Relaxed structures from a DFT study of Si3Ge (P-4m2) with B on 4.17% of the Si sites (1.5×10²¹ cm⁻³); ordered alloy, periodic array of neutral dopants, site beside 4 Si, at the undoped r2SCAN lattice

They can include metastable forms, forms that only their symmetry keeps from distorting, and reference structures, such as a clean host or a free molecule. Many lattices were held, and may come from another functional.

A doped cell (Ge8BSi23), relaxed in r2SCAN on the undoped crystal's lattice:
{"group": "I-42m", "cell": {"a": 10.99, "c": 10.985}, "sites": [["B", "2b", 0, 0, 0.5], ["Ge", "16j", 0.0013, 0.2458, 0.7459], ["Si", "2a", 0, 0, 0], ["Si", "4c", 0, 0.5, 0], ["Si", "8i", 0.1111, 0.1111, 0.6084], ["Si", "8i", 0.1269, 0.1269, 0.1226], ["Si", "8i", 0.2458, 0.2458, 0.501], ["Si", "16j", 0.1253, 0.3733, 0.8759]]}

A doped cell (Ge8BSi23), relaxed in r2SCAN on the undoped crystal's lattice:
{"group": "Fmm2", "cell": {"a": 15.542, "b": 15.542, "c": 10.985}, "sites": [["B", "4a", 0, 0, 0.7454], ["Ge", "8d", 0.1119, 0, 0.8613], ["Ge", "8d", 0.1267, 0, 0.3753], ["Ge", "16e", 0.1239, 0.2492, 0.3768], ["Si", "4a", 0, 0, 0.2474], ["Si", "8b", 0.25, 0.25, 0.2474], ["Si", "8c", 0, 0.1114, 0.6382], ["Si", "8c", 0, 0.1267, 0.1246], ["Si", "8c", 0, 0.2459, 0.746], ["Si", "8d", 0.2464, 0, 0.7482], ["Si", "16e", 0.1225, 0.1236, 0.5066], ["Si", "16e", 0.1237, 0.1224, 0.9988], ["Si", "16e", 0.2493, 0.124, 0.1233]]}
